Relaxed structures: Pm-3m BaZrO3(100) on R-3 Ba2BiSbO6(01-12)

2 cells of BaZrO3(100) on 1 of Ba2BiSbO6(01-12), with [01-1] along [01-1-1]; the film is strained by +2.2% and +1.4% in the plane and −0.6% along its normal. The learned potential PET-MAD placed the film on the substrate, for up to three pairs of terminations. DFT then relaxed up to 6 Å on each side of the interface, with the rest of the substrate held and the rest of the film rigid, and the same atoms of each slab alone.

The interface (20 Ba, 5 Bi, 60 O, 5 Sb and 10 Zr atoms), relaxed in r2SCAN+rVV10:
100
Lattice="6.0145 0 0 0 6.0659 0 0 0 56" pbc="T T F"
O 3.022 2.835 7.244
Ba 5.654 2.922 7.424
Sb 2.796 3.008 9.136
O 1.27 4.339 9.057
O 4.297 4.401 9.197
Bi 5.813 6.025 9.15
O 1.352 1.627 9.394
O 4.296 1.657 9.501
O 2.744 3.295 11.124
Ba 2.797 6.058 11.163
Ba 5.823 3.034 11.262
O 5.887 5.795 11.292
O 1.102 1.538 13.128
O 4.312 1.25 13.157
Sb 5.859 0 13.345
Bi 2.852 3.033 13.345
O 1.392 4.816 13.533
O 4.602 4.528 13.562
O 5.863 0.288 15.322
Ba 2.887 0 15.474
Ba 5.876 3.033 15.487
O 2.9 2.745 15.638
O 1.357 4.283 17.427
O 4.161 4.571 17.398
Bi 5.911 0 17.616
Sb 2.904 3.033 17.616
O 1.647 1.495 17.833
O 4.451 1.783 17.804
O 2.907 3.321 19.593
Ba 5.946 3.033 19.744
Ba 2.92 0 19.758
O 5.959 5.778 19.909
O 4.415 1.25 21.698
O 1.205 1.538 21.669
Sb 5.963 0 21.886
Bi 2.955 3.033 21.886
O 4.706 4.528 22.104
O 1.496 4.816 22.074
O 5.974 0.236 23.982
Ba 5.998 3.046 24.008
Ba 2.989 0.008 24.082
O 2.956 2.789 24.07
O 1.521 4.424 25.818
O 4.414 4.443 25.803
Sb 2.979 3.053 26.031
Bi 5.985 0.055 26.121
O 1.507 1.685 26.107
O 4.48 1.717 26.085
Ba 5.99 3.142 28.034
O 2.988 3.222 27.969
O 1.413 1.692 30.049
O 4.562 1.689 30.045
Zr 2.985 3.19 29.969
O 1.418 4.681 30.072
O 4.562 4.679 30.067
Zr 5.994 0.148 30.184
Ba 2.986 0.161 32.022
O 5.992 0.165 32.125
O 2.993 3.169 32.088
Ba 5.991 3.184 32.093
Zr 5.994 0.154 34.229
O 1.484 1.662 34.193
O 4.497 1.667 34.197
Zr 2.987 3.186 34.163
O 1.478 4.703 34.185
O 4.492 4.708 34.188
Ba 2.987 0.152 36.263
O 5.995 0.152 36.263
O 2.987 3.185 36.263
Ba 5.995 3.185 36.263
Zr 5.995 0.152 38.348
O 1.484 1.669 38.348
O 4.491 1.669 38.348
Zr 2.987 3.185 38.348
O 1.484 4.702 38.348
O 4.491 4.702 38.348
Ba 2.987 0.152 40.432
O 5.995 0.152 40.432
O 2.987 3.185 40.432
Ba 5.995 3.185 40.432
Zr 5.995 0.152 42.516
O 1.484 1.669 42.516
O 4.491 1.669 42.516
Zr 2.987 3.185 42.516
O 1.484 4.702 42.516
O 4.491 4.702 42.516
O 5.994 0.15 44.586
Ba 2.992 0.154 44.559
O 2.986 3.183 44.586
Ba 5.999 3.187 44.559
Zr 6 0.155 46.726
O 1.483 1.667 46.695
O 4.489 1.666 46.695
Zr 2.993 3.188 46.726
O 1.482 4.699 46.695
O 4.49 4.7 46.695
Ba 3 0.161 48.562
Ba 6.007 3.194 48.562
O 5.985 0.142 48.745
O 2.978 3.175 48.745

The strained slab of Pm-3m BaZrO3(100) alone (10 Ba, 30 O and 10 Zr atoms), relaxed in r2SCAN+rVV10:
50
Lattice="6.0145 0 0 0 6.0659 0 0 0 32" pbc="T T F"
Zr 5.993 0.16 6.712
O 1.488 1.665 6.686
O 4.496 1.666 6.691
Zr 2.986 3.192 6.711
O 1.487 4.696 6.694
O 4.495 4.699 6.695
Ba 2.986 0.161 8.576
Ba 5.997 3.192 8.578
O 6 0.153 8.669
O 2.99 3.177 8.67
Zr 5.993 0.156 10.779
O 1.48 1.671 10.771
O 4.484 1.664 10.769
Zr 2.986 3.188 10.778
O 1.482 4.703 10.768
O 4.493 4.698 10.766
Ba 2.988 0.156 12.832
O 5.995 0.156 12.832
O 2.988 3.189 12.832
Ba 5.995 3.189 12.832
Zr 5.995 0.156 14.916
O 1.484 1.673 14.916
O 4.491 1.673 14.916
Zr 2.988 3.189 14.916
O 1.484 4.706 14.916
O 4.491 4.706 14.916
Ba 2.988 0.156 17
O 5.995 0.156 17
O 2.988 3.189 17
Ba 5.995 3.189 17
Zr 5.995 0.156 19.084
O 1.484 1.673 19.084
O 4.491 1.673 19.084
Zr 2.988 3.189 19.084
O 1.484 4.706 19.084
O 4.491 4.706 19.084
Ba 2.992 0.158 21.128
Ba 5.999 3.191 21.128
O 5.994 0.154 21.154
O 2.987 3.187 21.154
Zr 6.001 0.159 23.295
O 1.484 1.671 23.264
O 4.489 1.67 23.263
Zr 2.994 3.192 23.295
O 1.482 4.703 23.263
O 4.491 4.704 23.264
Ba 3 0.165 25.131
Ba 6.008 3.198 25.131
O 5.985 0.146 25.314
O 2.978 3.179 25.314

The interface (20 Ba, 5 Bi, 60 O, 5 Sb and 10 Zr atoms), relaxed in r2SCAN+rVV10:
100
Lattice="6.0145 0 0 0 6.0659 0 0 0 56" pbc="T T F"
O 2.839 2.668 7.245
Ba 2.831 0.134 7.419
Sb 2.83 3.022 9.126
O 1.449 4.496 9.101
O 4.176 4.534 9.104
Bi 5.836 6.042 9.146
O 1.477 1.519 9.452
O 4.206 1.537 9.452
Ba 5.83 3.008 11.136
O 2.843 3.269 11.12
O 5.852 5.77 11.286
Ba 2.814 6.026 11.266
O 1.102 1.538 13.122
O 4.312 1.25 13.151
Sb 5.859 0 13.339
Bi 2.852 3.033 13.339
O 1.392 4.816 13.527
O 4.602 4.528 13.556
O 5.863 0.288 15.316
Ba 2.887 0 15.468
Ba 5.876 3.033 15.481
O 2.9 2.745 15.633
O 1.357 4.283 17.422
O 4.161 4.571 17.393
Bi 5.911 0 17.61
Sb 2.904 3.033 17.61
O 1.647 1.495 17.827
O 4.451 1.783 17.798
O 2.907 3.321 19.587
Ba 5.946 3.033 19.739
Ba 2.92 0 19.752
O 5.959 5.778 19.904
O 4.415 1.25 21.693
O 1.205 1.538 21.664
Sb 5.963 0 21.881
Bi 2.955 3.033 21.881
O 4.706 4.528 22.098
O 1.496 4.816 22.069
Ba 2.989 0.034 23.991
O 5.972 0.243 23.979
O 2.953 2.842 24.065
Ba 5.991 3.067 24.097
O 1.596 4.516 25.824
O 4.332 4.533 25.816
Sb 2.975 3.064 26.029
Bi 5.985 0.045 26.116
O 1.623 1.571 26.081
O 4.359 1.606 26.069
Ba 2.982 0.067 28.036
O 2.977 3.235 27.968
O 1.505 1.548 30.033
O 4.454 1.547 30.029
Zr 2.98 3.132 29.962
O 1.493 4.724 30.081
O 4.468 4.723 30.08
Zr 5.987 0.111 30.183
Ba 5.987 3.15 32.016
Ba 2.979 0.113 32.093
O 5.984 0.146 32.124
O 2.981 3.118 32.084
Zr 5.986 0.117 34.227
O 1.471 1.627 34.199
O 4.483 1.623 34.201
Zr 2.979 3.144 34.16
O 1.472 4.666 34.178
O 4.488 4.663 34.18
Ba 2.979 0.113 36.261
O 5.986 0.113 36.261
O 2.979 3.146 36.261
Ba 5.986 3.146 36.261
Zr 5.986 0.113 38.346
O 1.475 1.63 38.346
O 4.483 1.63 38.346
Zr 2.979 3.146 38.346
O 1.475 4.663 38.346
O 4.483 4.663 38.346
Ba 2.979 0.113 40.43
O 5.986 0.113 40.43
O 2.979 3.146 40.43
Ba 5.986 3.146 40.43
Zr 5.986 0.113 42.514
O 1.475 1.63 42.514
O 4.483 1.63 42.514
Zr 2.979 3.146 42.514
O 1.475 4.663 42.514
O 4.483 4.663 42.514
Ba 2.983 0.115 44.557
O 5.985 0.111 44.584
O 2.978 3.144 44.584
Ba 5.99 3.148 44.557
Zr 5.992 0.116 46.724
O 1.475 1.628 46.693
O 4.48 1.627 46.693
Zr 2.985 3.149 46.724
O 1.473 4.66 46.693
O 4.482 4.661 46.693
Ba 2.992 0.122 48.56
Ba 5.999 3.155 48.56
O 5.976 0.103 48.743
O 2.969 3.136 48.743

The interface (20 Ba, 5 Bi, 60 O, 5 Sb and 10 Zr atoms), relaxed in r2SCAN+rVV10:
100
Lattice="6.0145 0 0 0 6.0659 0 0 0 56" pbc="T T F"
O 3.022 2.835 7.075
Ba 5.654 2.922 7.255
O 1.27 4.339 8.888
Sb 2.796 3.008 8.967
O 4.297 4.401 9.028
Bi 5.813 6.025 8.982
O 1.352 1.627 9.225
O 4.296 1.657 9.332
O 2.744 3.295 10.955
Ba 2.797 6.058 10.994
Ba 5.823 3.034 11.094
O 5.887 5.795 11.123
O 4.312 1.25 12.988
O 1.102 1.538 12.959
Sb 5.859 0 13.176
Bi 2.852 3.033 13.176
O 4.602 4.528 13.393
O 1.392 4.816 13.364
O 5.863 0.288 15.153
Ba 2.887 0 15.305
Ba 5.876 3.033 15.318
O 2.9 2.745 15.47
O 4.161 4.571 17.23
O 1.357 4.283 17.259
Bi 5.911 0 17.447
Sb 2.904 3.033 17.447
O 4.451 1.783 17.635
O 1.647 1.495 17.664
O 2.907 3.321 19.424
Ba 2.92 0 19.589
Ba 5.946 3.033 19.575
O 5.959 5.778 19.74
O 4.415 1.25 21.529
O 1.205 1.538 21.5
Sb 5.963 0 21.718
Bi 2.955 3.033 21.718
O 4.706 4.528 21.935
O 1.496 4.816 21.906
O 5.972 0.244 23.797
Ba 6.003 3.038 23.807
Ba 2.991 0.012 23.908
O 2.961 2.789 23.918
O 1.514 4.425 25.622
O 4.431 4.443 25.612
Bi 5.984 0.044 25.925
O 1.503 1.669 25.929
O 4.494 1.704 25.91
Sb 2.986 3.057 25.898
Ba 0.005 3.139 27.661
O 2.973 3.219 27.817
O 0.051 2.945 30.224
O 3.393 0.178 30.341
Ba 3.122 3.008 30.346
Ba 0.035 0.093 30.536
O 1.621 4.6 32.239
Zr 3.13 0.033 32.306
O 1.635 1.548 32.33
Zr 0.119 3.07 32.334
O 4.664 4.571 32.362
O 4.699 1.537 32.468
O 3.136 0.008 34.442
O 0.208 3.108 34.428
Ba 0.142 0.04 34.481
Ba 3.148 3.075 34.457
Zr 3.161 0.04 36.508
O 1.658 1.556 36.508
O 4.665 1.556 36.508
Zr 0.154 3.073 36.508
O 1.658 4.589 36.508
O 4.665 4.589 36.508
Ba 0.154 0.04 38.592
O 3.161 0.04 38.592
O 0.154 3.073 38.592
Ba 3.161 3.073 38.592
Zr 3.161 0.04 40.676
O 1.658 1.556 40.676
O 4.665 1.556 40.676
Zr 0.154 3.073 40.676
O 1.658 4.589 40.676
O 4.665 4.589 40.676
Ba 0.154 0.04 42.76
O 3.161 0.04 42.76
O 0.154 3.073 42.76
Ba 3.161 3.073 42.76
Zr 3.155 0.038 44.814
O 1.657 1.552 44.823
O 4.667 1.554 44.824
Zr 0.148 3.071 44.814
O 1.66 4.588 44.824
O 4.664 4.585 44.823
O 3.167 0.037 46.924
O 0.159 3.07 46.924
Ba 0.153 0.04 47.015
Ba 3.16 3.073 47.015
Zr 3.161 0.038 48.882
O 1.661 1.551 48.901
O 4.667 1.552 48.903
Zr 0.154 3.071 48.882
O 1.66 4.585 48.903
O 4.668 4.584 48.901

The strained slab of Pm-3m BaZrO3(100) alone (10 Ba, 30 O and 10 Zr atoms), relaxed in r2SCAN+rVV10:
50
Lattice="6.0145 0 0 0 6.0659 0 0 0 32" pbc="T T F"
O 3.345 0.241 6.702
O 5.996 2.86 6.703
Ba 0.073 0.139 6.861
Ba 3.251 2.969 6.861
O 1.655 4.592 8.608
Zr 3.162 0.03 8.71
O 1.67 1.56 8.748
Zr 0.165 3.075 8.71
O 4.662 4.577 8.726
O 4.677 1.544 8.885
O 0.196 3.114 10.836
O 3.127 6.055 10.836
Ba 0.156 0.04 10.874
Ba 3.17 3.067 10.874
Zr 3.166 0.036 12.908
O 1.662 1.553 12.908
O 4.669 1.553 12.908
Zr 0.158 3.069 12.908
O 1.662 4.586 12.908
O 4.669 4.586 12.908
Ba 0.158 0.036 14.992
O 3.166 0.036 14.992
O 0.158 3.069 14.992
Ba 3.166 3.069 14.992
Zr 3.166 0.036 17.076
O 1.662 1.553 17.076
O 4.669 1.553 17.076
Zr 0.158 3.069 17.076
O 1.662 4.586 17.076
O 4.669 4.586 17.076
Ba 0.158 0.036 19.16
O 3.166 0.036 19.16
O 0.158 3.069 19.16
Ba 3.166 3.069 19.16
Zr 3.159 0.035 21.214
O 1.661 1.549 21.223
O 4.671 1.551 21.224
Zr 0.152 3.068 21.214
O 1.664 4.584 21.224
O 4.669 4.582 21.223
O 3.171 0.034 23.323
O 0.164 3.067 23.323
Ba 0.157 0.037 23.415
Ba 3.165 3.07 23.415
Zr 3.166 0.035 25.281
O 1.665 1.548 25.301
O 4.671 1.549 25.303
Zr 0.158 3.068 25.281
O 1.664 4.582 25.303
O 4.673 4.581 25.301
